Relaxed structures from a DFT study of N on O's site in a stack of amorphous HfO2 between TaN(001) electrodes with 4.8 more O per nm²

They can include metastable forms and reference structures, such as a clean host or a free molecule. Learned potentials proposed many of the starting structures, and made any amorphous part.

A periodic cell (Hf57N66O125Ta65), relaxed in r2SCAN:
313
Lattice="11.2093 0 0 0 11.2093 0 -0.2153 0.2225 28.7962" pbc="T T T"
Ta 10.742 0.132 0.011
Ta 3.632 1.118 0.042
N 5.806 1.302 0.047
Ta 7.078 6.265 0.028
Ta 7.855 1.89 0.073
Ta 1.04 2.757 0.108
Ta 5.495 3.557 0.069
Ta 9.688 4.257 0.13
Ta 1.926 9.745 0.076
N 4.125 10.146 0.12
N 8.329 10.785 0.099
N 3.251 3.215 0.168
N 0.56 4.864 0.206
N 5.013 5.704 0.159
N 9.233 6.573 0.225
N 2.317 7.617 0.236
N 6.811 8.349 0.192
N 11.001 9.22 0.153
N 2.824 5.4 1.535
N 0.178 7.044 1.988
Ta 1.579 0.51 2.066
N 3.673 1.244 2.136
Ta 10.252 2.342 2.079
Ta 7.595 3.9 2.053
N 4.54 7.965 2.102
N 8.944 8.757 2.076
N 6.187 10.366 2.054
N 10.554 0.095 2.333
Ta 5.87 1.326 2.318
N 8.087 1.745 2.273
Ta 3.155 3.444 2.297
N 5.392 3.555 2.301
Ta 0.812 4.993 2.336
N 7.04 6.054 2.26
Ta 2.394 7.319 2.335
Ta 6.786 8.289 2.349
Ta 11.115 9.174 2.338
N 2.028 9.514 2.279
Ta 4.057 10.227 2.262
Ta 8.284 10.778 2.253
N 1.137 2.744 2.384
N 9.773 4.467 2.42
Ta 4.814 5.723 2.374
Ta 9.201 6.641 2.36
N 1.583 0.6 4.285
Ta 3.733 0.884 4.26
N 10.09 2.2 4.297
N 7.5 3.976 4.317
Ta 0.346 7.033 4.271
Ta 4.544 7.765 4.316
Ta 7.913 1.78 4.45
Ta 8.747 8.595 4.383
Ta 6.318 10.604 4.372
N 8.544 10.829 4.385
N 3.156 3.071 4.516
Ta 5.248 3.676 4.501
N 0.642 4.861 4.545
Ta 2.846 5.329 4.483
Ta 7.254 6.226 4.457
N 9.476 6.513 4.55
N 10.883 9.089 4.502
Ta 1.823 9.675 4.474
N 4.112 9.975 4.537
Ta 10.666 0.101 4.62
N 5.746 1.549 4.585
Ta 1.02 2.66 4.636
N 2.428 7.563 4.578
N 6.584 8.403 4.62
Ta 9.699 4.367 4.662
N 5.07 5.77 4.675
N 3.527 0.953 6.487
Ta 1.39 0.675 6.595
N 7.908 1.768 6.609
Ta 10.113 2.417 6.619
Ta 7.751 3.98 6.568
N 7.104 6.148 6.648
N 0.274 7.068 6.582
N 4.48 7.922 6.591
N 8.817 8.699 6.631
N 1.976 9.76 6.607
N 6.284 10.563 6.554
Ta 8.477 10.771 6.579
Ta 3.375 3.107 6.73
N 5.576 3.651 6.671
Ta 0.633 4.793 6.7
N 2.773 5.325 6.674
Ta 9.271 6.666 6.7
Ta 11.014 9.293 6.654
Ta 5.637 1.462 6.796
Ta 2.381 7.596 6.795
Ta 4.13 10.099 6.837
N 1.117 2.767 6.93
Ta 6.569 8.348 6.855
N 10.489 0.242 6.973
N 9.777 4.567 7.025
Ta 4.931 5.736 6.954
Ta 8.079 2.034 8.748
N 0.704 5.135 8.734
N 8.409 10.822 8.703
N 1.573 0.474 8.758
Ta 3.791 0.894 8.819
N 10.183 2.386 8.759
N 7.615 4.048 8.751
N 10.946 9.178 8.85
Ta 2.064 9.531 8.845
Ta 6.349 10.339 8.802
N 3.082 3.051 8.865
Ta 5.239 3.615 8.893
Ta 2.888 5.266 8.941
Ta 7.231 6.138 8.862
N 2.442 7.36 8.934
Ta 4.588 7.764 8.906
N 5.967 1.433 8.958
N 9.354 6.638 8.97
N 6.965 8.291 9.031
N 4.186 9.904 9.07
N 5.065 5.696 9.237
Ta 0.259 7.114 9.245
Ta 10.439 11.19 9.15
Ta 1.026 2.393 9.447
Ta 9.92 4.454 9.377
Ta 8.907 8.69 9.692
O 11.106 1.016 10.672
O 7.987 2.093 10.728
O 0.117 3.739 10.733
O 6.283 10.513 10.778
O 4.075 0.718 10.904
O 5.164 3.404 10.882
O 7.07 5.918 10.851
O 2.238 9.566 10.924
O 9.504 10.228 10.875
O 2.883 5.083 10.965
O 4.635 7.834 11.015
N 0.567 7.13 11.069
O 1.974 2.195 11.162
O 9.178 4.604 11.199
Hf 6.07 1.312 11.298
Hf 5.159 5.904 11.54
O 8.634 7.988 11.474
Hf 4.257 9.883 11.545
Hf 0.854 5.24 12.022
Hf 3.487 3.078 12.296
Hf 0.816 1.009 12.502
Hf 8.767 2.798 12.51
Hf 8.421 6.117 12.459
Hf 1.353 8.559 12.537
O 0.279 10.312 12.664
Hf 9.408 9.594 12.814
O 7.503 1.229 12.884
O 5.156 2.219 13.04
O 6.418 6.74 13.018
O 5.327 10.755 13.029
O 7.523 4.312 13.073
O 4.4 4.857 13.122
O 10.509 2.018 13.288
O 1.921 4.063 13.287
O 10.46 5.492 13.324
O 10.545 8.08 13.288
O 3.222 9.171 13.27
O 2.584 1.385 13.423
O 1.706 6.602 13.421
O 7.76 8.992 14.108
Hf 5.974 0.869 14.235
O 9.43 10.88 14.385
Hf 3.059 5.257 14.638
O 8.597 2.777 14.708
O 8.358 6.29 14.745
O 4.289 7.008 14.699
Hf -0.081 6.812 14.839
Hf 6.344 7.596 14.801
O 1.266 8.634 14.882
O 0.672 0.485 15.129
Hf 7.369 4.342 15.095
O 3.353 3.235 15.232
Hf 3.334 8.628 15.349
Hf 2.549 1.242 15.431
Hf 9.972 1.467 15.379
O 4.476 0.707 15.62
O 5.243 9.284 15.696
O 7.108 0.226 15.788
O 1.639 6.199 15.888
O 10.071 8.395 15.882
Hf 8.374 9.83 15.901
O 6.134 3.097 16.043
O 6.304 5.958 16.122
O -0.067 2.878 16.232
Hf 0.418 9.872 16.201
O 2.545 10.368 16.506
O 10.509 5.758 16.628
O 7.423 8.155 16.658
O 3.772 5.195 16.799
O 9.909 10.906 16.798
O 8.399 4.405 16.918
Hf 8.626 6.529 16.892
Hf 4.305 3.261 17.048
Hf 5.528 10.816 17.107
O 2.662 2.01 17.307
O 3.531 7.725 17.263
O 8.966 1.887 17.45
Hf 10.402 3.934 17.637
O 5.411 1.614 17.895
Hf 2.138 6.276 17.872
Hf 5.268 6.457 17.889
O 0.884 8.887 17.913
O 7.269 10.262 17.948
Hf 7.231 2.805 18.091
O 0.784 0.479 18.19
O 1.252 4.377 18.41
O 9.479 7.602 18.383
O 5.729 4.324 18.465
Hf 10.023 0.505 18.712
O 7.358 6.353 18.655
Hf 2.324 10.306 18.755
O 4.473 10.636 18.841
Hf 1.681 2.323 19.034
O 10.853 2.481 19.132
O 5.65 8.137 19.109
Hf 7.693 8.568 19.074
O 3.752 5.975 19.2
O 3.639 3.122 19.268
O 8.503 3.735 19.386
O 9.403 9.89 19.438
O 1 6.809 19.53
Hf 10.896 8.424 19.607
O 6.803 1.653 19.812
Hf 4.71 1.354 19.872
O 2.682 0.824 20.009
O 2.963 8.997 20.169
O 0.772 10.083 20.151
O 10.325 5.039 20.343
O 9.183 1.199 20.427
Hf 4.559 4.546 20.401
Hf 8.235 5.469 20.41
O 8.527 7.447 20.738
Hf 4.87 9.093 20.808
Hf 10.019 2.969 20.992
Hf 1.111 5.412 21.05
O 7.074 9.502 20.959
O 1.015 3.203 21.237
Hf 7.501 0.393 21.293
O 6.373 4.975 21.259
O 5.327 11.306 21.384
O 4.909 2.774 21.509
O 3.096 5.027 21.67
O 10.899 8.441 21.747
O 4.824 7.415 21.826
Hf 1.726 9.518 21.892
O 8.595 4.18 22.129
O 1.922 7.241 22.124
Hf 8.651 8.629 22.388
O 3.63 9.915 22.426
O 8.962 10.641 22.412
O 0.911 11.259 22.637
O 7.244 1.71 22.721
O 10.407 1.935 22.663
Hf 6.347 3.538 22.843
O 0.153 5.366 22.774
Hf 3.739 6.432 23.149
O 9.367 6.889 23.174
Hf 4.458 0.296 23.339
Hf 1.086 2.355 23.284
Hf 0.318 7.373 23.511
Hf 10.407 11.123 23.721
O 2.854 1.405 23.933
O 4.838 4.736 23.873
Hf 9.446 4.903 23.859
O 7.425 8.424 24.009
O 1.493 9.023 24.044
O 6.254 10.843 24.004
O 10.059 9.07 24.21
O 5.311 2.144 24.335
O 2.132 3.808 24.316
O 4.562 7.944 24.527
O 7.594 3.486 24.557
O 10.776 3.558 24.638
O 2.162 6.606 24.61
O 9.073 1.014 24.798
O 0.506 1.143 24.98
Hf 7.132 1.336 25.034
O 8.086 5.839 24.997
O 3.78 10.431 25.025
O 10.694 6.265 25.09
Hf 8.956 7.657 25.321
Hf 6.065 9.278 25.295
Hf 3.924 3.405 25.353
Hf 2.862 8.42 25.512
Hf 0.995 4.894 25.672
Hf 2.259 0.385 25.772
Hf 10.073 2.26 26.287
Hf 7.374 4.502 26.402
O 7.841 8.957 26.521
O 6.348 11.173 26.503
O 2.876 4.712 26.573
O 3.395 1.71 26.674
O 7.824 2.244 26.781
O 5.393 3.794 26.759
O 9.403 4.333 26.82
O 1.914 9.846 26.791
O 10.324 0.344 26.94
O 0.654 3.199 26.889
O 6.788 6.409 26.96
O 10.03 7.988 27.05
O 1.049 6.505 27.074
O 3.538 7.232 27.066
O 5.076 9.117 27.074
Ta 2.634 5.831 28.258
Ta 6 10.584 28.331
Ta 8.7 8.908 28.367
N 1.366 0.912 28.541
N 9.823 2.387 28.636
N 7.343 4.32 28.626
Ta -0.038 7.26 28.586
Ta 4.364 8.111 28.687

A periodic cell (Hf57N66O125Ta65), relaxed in r2SCAN:
313
Lattice="11.2093 0 0 0 11.2093 0 -0.2153 0.2225 28.7962" pbc="T T T"
Ta 10.755 0.14 0.014
Ta 3.651 1.131 0.049
N 5.817 1.316 0.05
Ta 7.091 6.271 0.031
Ta 7.863 1.899 0.077
Ta 1.05 2.764 0.111
Ta 5.506 3.574 0.076
Ta 9.707 4.267 0.13
Ta 1.935 9.747 0.084
N 4.132 10.154 0.118
N 8.339 10.793 0.103
N 3.263 3.228 0.175
N 0.579 4.877 0.211
N 5.025 5.717 0.163
N 9.246 6.584 0.233
N 2.327 7.624 0.246
N 6.823 8.355 0.196
N 11.008 9.226 0.159
N 2.84 5.414 1.544
N 0.192 7.052 2.001
N 6.196 10.379 2.044
Ta 1.599 0.518 2.072
N 3.688 1.258 2.143
Ta 10.267 2.356 2.076
Ta 7.609 3.912 2.055
N 4.556 7.974 2.11
N 8.959 8.765 2.085
N 10.567 0.11 2.326
Ta 5.883 1.331 2.32
N 8.099 1.759 2.277
Ta 3.175 3.457 2.302
N 5.41 3.561 2.306
Ta 0.833 5.001 2.343
N 7.052 6.072 2.263
Ta 2.409 7.33 2.349
Ta 11.125 9.186 2.344
N 2.037 9.52 2.286
Ta 4.063 10.238 2.258
Ta 8.302 10.79 2.257
N 1.157 2.755 2.386
N 9.791 4.479 2.421
Ta 4.832 5.731 2.382
Ta 9.21 6.647 2.368
Ta 6.801 8.311 2.354
N 1.607 0.617 4.283
Ta 3.751 0.895 4.266
N 10.111 2.207 4.281
N 7.519 3.984 4.325
Ta 0.357 7.052 4.282
Ta 4.542 7.768 4.33
Ta 8.759 8.613 4.387
Ta 6.341 10.605 4.362
N 8.567 10.84 4.399
Ta 7.935 1.784 4.455
N 3.177 3.081 4.519
Ta 5.274 3.69 4.501
Ta 2.866 5.336 4.504
Ta 7.274 6.239 4.458
N 9.492 6.516 4.534
N 10.891 9.105 4.535
Ta 1.84 9.688 4.473
N 4.131 9.983 4.528
Ta 10.7 0.109 4.611
N 5.768 1.551 4.588
Ta 1.031 2.678 4.634
N 0.656 4.881 4.559
N 2.432 7.57 4.593
N 6.587 8.403 4.624
Ta 9.718 4.365 4.67
N 5.089 5.78 4.685
N 3.551 0.951 6.494
N 6.285 10.588 6.543
Ta 1.408 0.687 6.589
N 7.923 1.775 6.62
Ta 10.128 2.394 6.609
Ta 7.771 3.985 6.582
N 0.269 7.036 6.592
N 4.464 7.921 6.605
N 8.84 8.735 6.623
N 2.042 9.794 6.602
Ta 8.433 10.776 6.589
Ta 3.404 3.108 6.729
N 5.596 3.674 6.673
Ta 0.644 4.776 6.707
N 2.8 5.334 6.717
N 7.141 6.167 6.663
Ta 9.287 6.715 6.675
Ta 11.1 9.257 6.704
Ta 5.652 1.488 6.804
Ta 2.337 7.629 6.803
Ta 4.183 10.103 6.842
N 10.49 0.199 6.942
N 1.139 2.765 6.93
Ta 6.579 8.366 6.854
N 9.797 4.582 7.016
Ta 4.979 5.757 6.973
N 1.581 0.495 8.74
N 10.19 2.342 8.73
N 8.408 10.825 8.711
Ta 3.802 0.919 8.818
Ta 8.096 2.087 8.756
N 7.649 4.089 8.774
N 0.688 5.112 8.79
Ta 1.985 9.529 8.843
Ta 6.346 10.334 8.799
N 3.096 3.042 8.858
Ta 5.245 3.624 8.898
Ta 7.218 6.151 8.89
N 9.35 6.73 8.873
N 2.478 7.347 8.928
Ta 4.617 7.803 8.912
N 10.908 9.192 8.903
N 5.987 1.446 8.968
Ta 2.879 5.235 8.991
N 6.918 8.285 9.052
N 4.137 9.932 9.055
Ta 10.413 11.178 9.143
Ta 0.319 7.177 9.213
Ta 9.929 4.459 9.336
N 5.04 5.714 9.264
Ta 1.008 2.389 9.442
Ta 8.852 8.715 9.686
O 11.124 0.956 10.662
O 7.991 2.202 10.76
O -0.048 3.568 10.759
O 6.246 10.516 10.783
O 4.07 0.751 10.906
O 5.154 3.438 10.884
O 2.752 4.99 10.939
O 7.144 5.883 10.881
O 2.205 9.579 10.934
O 9.478 10.255 10.885
N 0.567 7.132 11.049
O 4.659 7.842 11.037
O 9.598 5.206 11.122
O 1.953 2.188 11.156
Hf 6.057 1.318 11.27
Hf 5.24 5.914 11.55
O 8.537 8.061 11.459
Hf 4.226 9.883 11.543
Hf 0.669 5.205 11.995
Hf 3.457 3.084 12.274
Hf 0.818 0.959 12.489
Hf 8.548 6.231 12.519
Hf 1.319 8.518 12.526
Hf 8.765 2.623 12.6
O 0.232 10.26 12.703
O 7.512 1.079 12.849
Hf 9.368 9.604 12.818
O 5.193 2.24 13.019
O 7.761 4.316 13.027
O 5.263 10.747 13.048
O 4.366 4.87 13.077
O 6.458 6.686 13.055
O 1.869 4.05 13.242
O 10.533 1.96 13.332
O 10.396 7.966 13.25
O 3.185 9.134 13.259
O 2.58 1.349 13.405
O 1.635 6.57 13.398
O 10.475 5.392 13.496
O 7.726 8.981 14.12
Hf 5.949 0.862 14.227
O 9.427 10.853 14.425
Hf 3.003 5.244 14.58
O 8.503 2.637 14.725
O 4.264 6.988 14.68
O 8.388 6.29 14.791
Hf 6.312 7.586 14.814
Hf -0.106 6.79 14.877
O 1.21 8.617 14.852
Hf 7.399 4.341 15.061
O 0.658 0.48 15.165
O 3.339 3.228 15.185
Hf 3.294 8.597 15.336
Hf 2.538 1.231 15.415
Hf 9.966 1.442 15.459
O 4.462 0.702 15.616
O 5.197 9.263 15.69
O 7.074 0.192 15.78
O 1.634 6.2 15.881
O 10.041 8.382 15.892
Hf 8.353 9.809 15.918
O 6.131 3.104 16.011
O 6.292 5.928 16.101
Hf 0.393 9.858 16.193
O -0.118 2.899 16.27
O 2.529 10.343 16.49
O 10.518 5.778 16.724
O 7.379 8.134 16.659
O 3.749 5.179 16.79
O 9.894 10.877 16.836
O 8.401 4.381 16.871
Hf 8.61 6.525 16.905
Hf 4.305 3.259 17.009
Hf 5.505 10.795 17.095
O 2.65 2.023 17.277
O 3.514 7.706 17.258
O 8.951 1.843 17.476
Hf 10.376 3.949 17.707
O 5.403 1.603 17.876
Hf 2.123 6.257 17.867
Hf 5.251 6.439 17.874
O 0.862 8.886 17.908
O 7.245 10.241 17.948
Hf 7.219 2.789 18.067
O 0.786 0.482 18.171
O 5.723 4.312 18.445
O 1.251 4.37 18.442
O 9.445 7.634 18.39
Hf 10.032 0.479 18.75
O 7.346 6.336 18.65
Hf 2.308 10.302 18.743
O 4.458 10.625 18.835
Hf 1.682 2.316 19.015
O 5.628 8.118 19.113
Hf 7.665 8.563 19.092
O 10.857 2.46 19.153
O 3.743 5.962 19.192
O 3.641 3.109 19.253
O 8.518 3.741 19.336
O 0.989 6.811 19.526
O 9.371 9.889 19.484
Hf 10.883 8.422 19.603
O 6.796 1.657 19.803
Hf 4.706 1.347 19.859
O 2.675 0.818 19.995
O 0.74 10.101 20.136
O 2.934 8.999 20.168
O 10.324 5.027 20.313
O 9.173 1.206 20.442
Hf 4.55 4.531 20.391
Hf 8.224 5.455 20.402
O 8.498 7.426 20.752
Hf 4.847 9.092 20.803
Hf 10.025 2.964 21.006
Hf 1.111 5.41 21.042
O 7.052 9.495 20.967
O 6.365 4.958 21.247
Hf 7.491 0.39 21.293
O 1.009 3.202 21.255
O 5.317 11.304 21.377
O 4.896 2.764 21.507
O 3.094 5.023 21.664
O 10.893 8.439 21.741
O 4.81 7.419 21.826
Hf 1.706 9.527 21.887
O 8.596 4.18 22.118
O 1.913 7.232 22.119
Hf 8.64 8.626 22.39
O 3.612 9.922 22.419
O 8.946 10.64 22.42
O 0.894 11.258 22.632
O 7.234 1.709 22.72
O 10.4 1.935 22.678
Hf 6.331 3.532 22.844
O 0.137 5.365 22.757
Hf 3.729 6.43 23.146
O 9.366 6.892 23.179
Hf 4.449 0.296 23.336
Hf 1.083 2.361 23.294
Hf 0.314 7.37 23.506
Hf 10.397 11.125 23.726
O 2.844 1.4 23.931
O 4.833 4.738 23.87
Hf 9.446 4.903 23.855
O 7.421 8.422 24.013
O 1.489 9.021 24.035
O 6.246 10.846 24.005
O 10.056 9.07 24.209
O 5.303 2.148 24.336
O 2.132 3.811 24.326
O 4.556 7.947 24.528
O 7.588 3.488 24.553
O 10.778 3.561 24.639
O 2.156 6.605 24.609
O 9.067 1.015 24.805
O 0.503 1.14 24.985
Hf 7.127 1.34 25.038
O 8.088 5.838 24.994
O 3.776 10.433 25.027
O 10.696 6.263 25.089
Hf 8.956 7.658 25.326
Hf 6.063 9.282 25.297
Hf 3.926 3.415 25.365
Hf 2.855 8.421 25.511
Hf 0.994 4.899 25.682
Hf 2.26 0.391 25.781
Hf 10.076 2.261 26.291
Hf 7.383 4.506 26.404
O 7.848 8.968 26.52
O 6.349 11.18 26.506
O 2.878 4.723 26.58
O 3.402 1.72 26.673
O 7.828 2.253 26.783
O 5.4 3.807 26.763
O 9.415 4.34 26.819
O 1.916 9.849 26.795
O 10.327 0.344 26.945
O 0.66 3.201 26.891
O 6.809 6.418 26.962
O 1.054 6.52 27.076
O 3.54 7.242 27.07
O 10.035 7.995 27.051
O 5.09 9.12 27.081
Ta 2.637 5.842 28.265
Ta 6.009 10.586 28.337
Ta 8.707 8.918 28.366
N 1.38 0.918 28.546
N 9.831 2.394 28.633
N 7.36 4.328 28.628
Ta -0.029 7.276 28.591
Ta 4.371 8.119 28.691

A periodic cell (Hf57N66O125Ta65), relaxed in r2SCAN:
313
Lattice="11.2093 0 0 0 11.2093 0 -0.2153 0.2225 28.7962" pbc="T T T"
Ta 10.752 0.129 0.018
Ta 3.606 1.122 0.057
N 5.799 1.325 0.075
Ta 7.856 1.9 0.084
Ta 1.024 2.755 0.13
Ta 5.483 3.614 0.1
Ta 9.696 4.253 0.138
Ta 7.14 6.223 0.058
Ta 1.947 9.731 0.092
N 4.12 10.151 0.14
N 8.31 10.794 0.087
N 3.242 3.218 0.196
N 0.567 4.865 0.246
N 5.025 5.721 0.171
N 9.278 6.523 0.244
N 6.782 8.317 0.201
N 11.019 9.216 0.172
N 2.32 7.61 0.27
N 2.825 5.399 1.569
N 8.938 8.713 1.945
N 0.216 7.059 2.031
N 6.166 10.385 2.049
Ta 1.588 0.503 2.095
Ta 10.236 2.337 2.093
Ta 7.554 3.899 2.074
N 4.543 7.951 2.123
N 3.688 1.237 2.153
Ta 8.301 10.735 2.245
N 10.548 0.084 2.334
Ta 5.88 1.316 2.332
N 8.083 1.727 2.255
Ta 3.164 3.445 2.329
N 5.381 3.538 2.329
N 7.05 6.092 2.31
Ta 6.805 8.351 2.348
N 1.983 9.48 2.299
Ta 4.012 10.202 2.286
N 1.133 2.743 2.416
N 9.751 4.457 2.43
Ta 0.806 4.985 2.379
Ta 4.829 5.714 2.397
Ta 9.254 6.607 2.411
Ta 2.407 7.298 2.388
Ta 11.074 9.157 2.353
N 1.57 0.619 4.315
Ta 3.727 0.866 4.279
N 10.068 2.175 4.293
Ta 0.175 6.973 4.334
Ta 8.79 8.588 4.322
Ta 7.886 1.708 4.417
N 7.485 3.96 4.351
Ta 4.436 7.735 4.354
Ta 6.292 10.603 4.376
N 8.527 10.776 4.367
N 3.14 3.052 4.523
Ta 5.248 3.689 4.529
Ta 2.826 5.305 4.549
Ta 7.258 6.23 4.487
N 6.555 8.389 4.52
N 10.895 9.072 4.529
Ta 1.793 9.703 4.476
N 4.082 9.943 4.548
Ta 10.644 0.081 4.629
N 5.726 1.556 4.59
N 0.633 4.838 4.626
N 2.268 7.539 4.568
Ta 0.98 2.648 4.693
Ta 9.68 4.343 4.676
N 5.071 5.772 4.684
N 9.374 6.485 4.753
N 3.524 0.904 6.507
N 8.822 8.731 6.506
N 6.261 10.517 6.542
Ta 1.406 0.611 6.598
N 7.865 1.822 6.603
Ta 10.117 2.346 6.609
Ta 7.753 4.005 6.607
N 4.609 7.948 6.646
Ta 8.471 10.887 6.553
Ta 3.38 3.07 6.72
N 5.544 3.693 6.693
N 2.723 5.215 6.739
N 7.109 6.091 6.683
N 0.26 7.011 6.741
Ta 2.492 7.413 6.712
Ta 6.763 8.248 6.653
Ta 10.929 9.277 6.679
N 1.914 9.601 6.664
Ta 5.625 1.495 6.79
Ta 0.597 4.802 6.791
Ta 4.078 10.019 6.816
Ta 4.866 5.797 6.949
N 10.528 0.189 7.018
N 1.118 2.718 6.986
N 9.781 4.509 6.995
Ta 9.291 6.648 7.053
Ta 6.133 10.574 8.72
N 8.339 10.889 8.702
N 1.642 0.482 8.76
Ta 3.806 0.891 8.831
Ta 8.103 1.984 8.759
N 10.168 2.289 8.757
N 7.642 4.052 8.793
N 2.312 7.434 8.845
N 6.612 8.369 8.829
N 0.006 9.223 8.839
N 3.176 3.045 8.851
Ta 5.257 3.641 8.896
Ta 7.32 6.216 8.881
N 9.126 7.602 8.94
Ta 4.491 7.741 8.933
Ta 2.147 9.607 8.892
N 5.963 1.529 8.997
N 0.676 4.918 9.009
Ta 2.884 5.296 8.974
N 4.22 9.928 9.089
N 5.114 5.718 9.198
Ta 10.399 11.083 9.167
Ta 0.983 2.321 9.302
Ta 9.809 4.425 9.299
Ta 0.008 7.113 9.347
Ta 8.273 9.009 9.9
O -0.03 0.94 10.613
O 7.97 2.101 10.73
O 9.95 5.939 10.71
O 6.351 10.496 10.74
O 4.052 0.801 10.902
O 5.214 3.571 10.888
O 2.864 5.064 10.945
O 7.251 5.94 10.86
O 9.458 10.332 10.912
O 4.663 7.821 11.024
O 2.288 9.703 10.951
O 1.72 2.517 11.101
O 10.257 3.623 11.145
N 0.786 7.256 11.068
Hf 6.089 1.328 11.345
Hf 5.302 5.875 11.537
Hf 4.307 9.926 11.608
O 8.223 8.261 11.68
Hf 0.72 5.294 11.895
Hf 3.442 3.181 12.198
Hf 0.831 0.96 12.427
Hf 8.939 2.705 12.461
Hf 8.668 6.343 12.456
Hf 1.388 8.57 12.528
O 0.234 10.263 12.686
O 7.559 1.148 12.864
O 7.931 4.393 12.92
Hf 9.352 9.651 12.86
O 5.186 2.344 12.982
O 5.345 10.967 12.988
O 4.385 4.894 13.076
O 6.503 6.624 13.079
O 1.884 4.116 13.206
O 10.313 7.949 13.193
O 2.582 1.404 13.295
O 3.277 9.166 13.27
O 10.589 1.882 13.356
O 10.488 5.444 13.354
O 1.623 6.585 13.397
O 7.718 9.016 14.193
Hf 6.061 1.105 14.276
O 9.451 10.853 14.473
Hf 3.01 5.264 14.56
O 8.601 2.705 14.676
O 4.289 6.982 14.671
O 8.483 6.304 14.774
Hf -0.111 6.8 14.833
Hf 6.34 7.582 14.808
O 1.219 8.641 14.804
Hf 7.476 4.366 14.953
O 3.332 3.233 15.135
O 0.714 0.468 15.164
Hf 2.581 1.252 15.322
Hf 10.006 1.444 15.423
Hf 3.302 8.564 15.369
O 4.484 0.689 15.541
O 5.213 9.235 15.687
O 7.093 0.216 15.788
O 6.134 3.058 15.788
O 1.662 6.273 15.87
O 10.075 8.386 15.882
Hf 8.359 9.814 15.969
O 6.353 5.915 16.075
O -0.046 2.881 16.245
Hf 0.42 9.863 16.185
O 2.574 10.306 16.494
O 10.542 5.74 16.668
O 7.41 8.109 16.69
O 8.407 4.36 16.839
O 3.771 5.161 16.755
Hf 4.36 3.244 16.928
Hf 8.635 6.491 16.895
O 9.928 10.873 16.853
Hf 5.502 10.792 17.039
O 2.714 2 17.213
O 3.558 7.685 17.265
O 9.019 1.861 17.462
Hf 10.401 3.913 17.659
O 5.453 1.611 17.817
Hf 5.29 6.417 17.849
Hf 2.149 6.235 17.858
O 0.888 8.875 17.9
O 7.236 10.222 17.927
O 0.833 0.48 18.126
Hf 7.269 2.779 18.057
O 5.767 4.277 18.354
O 1.275 4.353 18.384
O 9.475 7.574 18.402
O 7.358 6.308 18.648
Hf 2.335 10.299 18.723
Hf 10.094 0.459 18.756
O 4.481 10.632 18.803
Hf 1.727 2.309 18.928
O 5.645 8.093 19.116
Hf 7.678 8.538 19.074
O 10.905 2.452 19.152
O 3.678 3.099 19.207
O 3.784 5.933 19.166
O 8.547 3.728 19.332
O 9.387 9.861 19.448
O 1.022 6.79 19.521
Hf 10.911 8.406 19.584
Hf 4.731 1.337 19.817
O 6.815 1.661 19.784
O 2.696 0.828 19.959
O 0.741 10.119 20.113
O 2.943 9.002 20.158
O 10.338 5.031 20.338
O 9.194 1.194 20.425
Hf 4.552 4.51 20.38
Hf 8.239 5.446 20.4
O 8.475 7.416 20.757
Hf 4.863 9.082 20.79
O 7.064 9.498 20.949
Hf 10.048 2.959 20.996
Hf 1.113 5.414 21.07
O 6.369 4.933 21.224
Hf 7.505 0.387 21.276
O 1.007 3.225 21.29
O 5.329 11.298 21.35
O 4.892 2.744 21.495
O 3.112 5.025 21.65
O 10.911 8.429 21.727
O 4.821 7.422 21.832
Hf 1.708 9.531 21.876
O 8.602 4.172 22.117
O 1.925 7.233 22.134
Hf 8.631 8.622 22.387
O 3.616 9.925 22.406
O 8.949 10.635 22.41
O 0.888 11.251 22.621
O 7.226 1.699 22.71
O 10.398 1.928 22.675
Hf 6.326 3.52 22.838
O 0.146 5.381 22.788
Hf 3.735 6.436 23.148
O 9.364 6.896 23.177
Hf 4.465 0.298 23.311
Hf 1.085 2.353 23.288
Hf 0.313 7.384 23.522
Hf 10.393 11.125 23.722
O 2.841 1.375 23.904
O 4.828 4.733 23.87
Hf 9.445 4.91 23.85
O 7.409 8.424 24.005
O 1.498 9.032 24.042
O 6.252 10.845 24.008
O 10.053 9.069 24.21
O 5.295 2.145 24.339
O 2.129 3.796 24.335
O 4.556 7.928 24.532
O 7.577 3.48 24.553
O 10.765 3.562 24.648
O 2.149 6.607 24.623
O 9.06 1.009 24.807
O 0.503 1.133 24.983
Hf 7.118 1.333 25.042
O 8.08 5.834 24.993
O 3.796 10.425 25.014
O 10.684 6.273 25.1
Hf 8.934 7.664 25.331
Hf 6.052 9.284 25.308
Hf 3.926 3.423 25.378
Hf 2.864 8.416 25.517
Hf 2.271 0.375 25.748
Hf 0.983 4.895 25.68
Hf 10.071 2.252 26.295
Hf 7.377 4.495 26.4
O 7.804 8.955 26.517
O 6.316 11.176 26.518
O 2.859 4.712 26.591
O 3.376 1.71 26.676
O 7.822 2.243 26.783
O 5.392 3.818 26.772
O 9.405 4.335 26.839
O 1.928 9.852 26.802
O 10.33 0.339 26.948
O 0.643 3.202 26.909
O 6.832 6.404 26.988
O 1.013 6.496 27.101
O 3.504 7.215 27.076
O 9.999 8.005 27.068
O 5.046 9.1 27.085
Ta 2.599 5.824 28.286
Ta 5.988 10.572 28.347
Ta 8.683 8.916 28.401
N 1.354 0.903 28.577
N 9.821 2.373 28.643
N 7.355 4.293 28.632
Ta -0.076 7.251 28.601
Ta 4.336 8.084 28.694
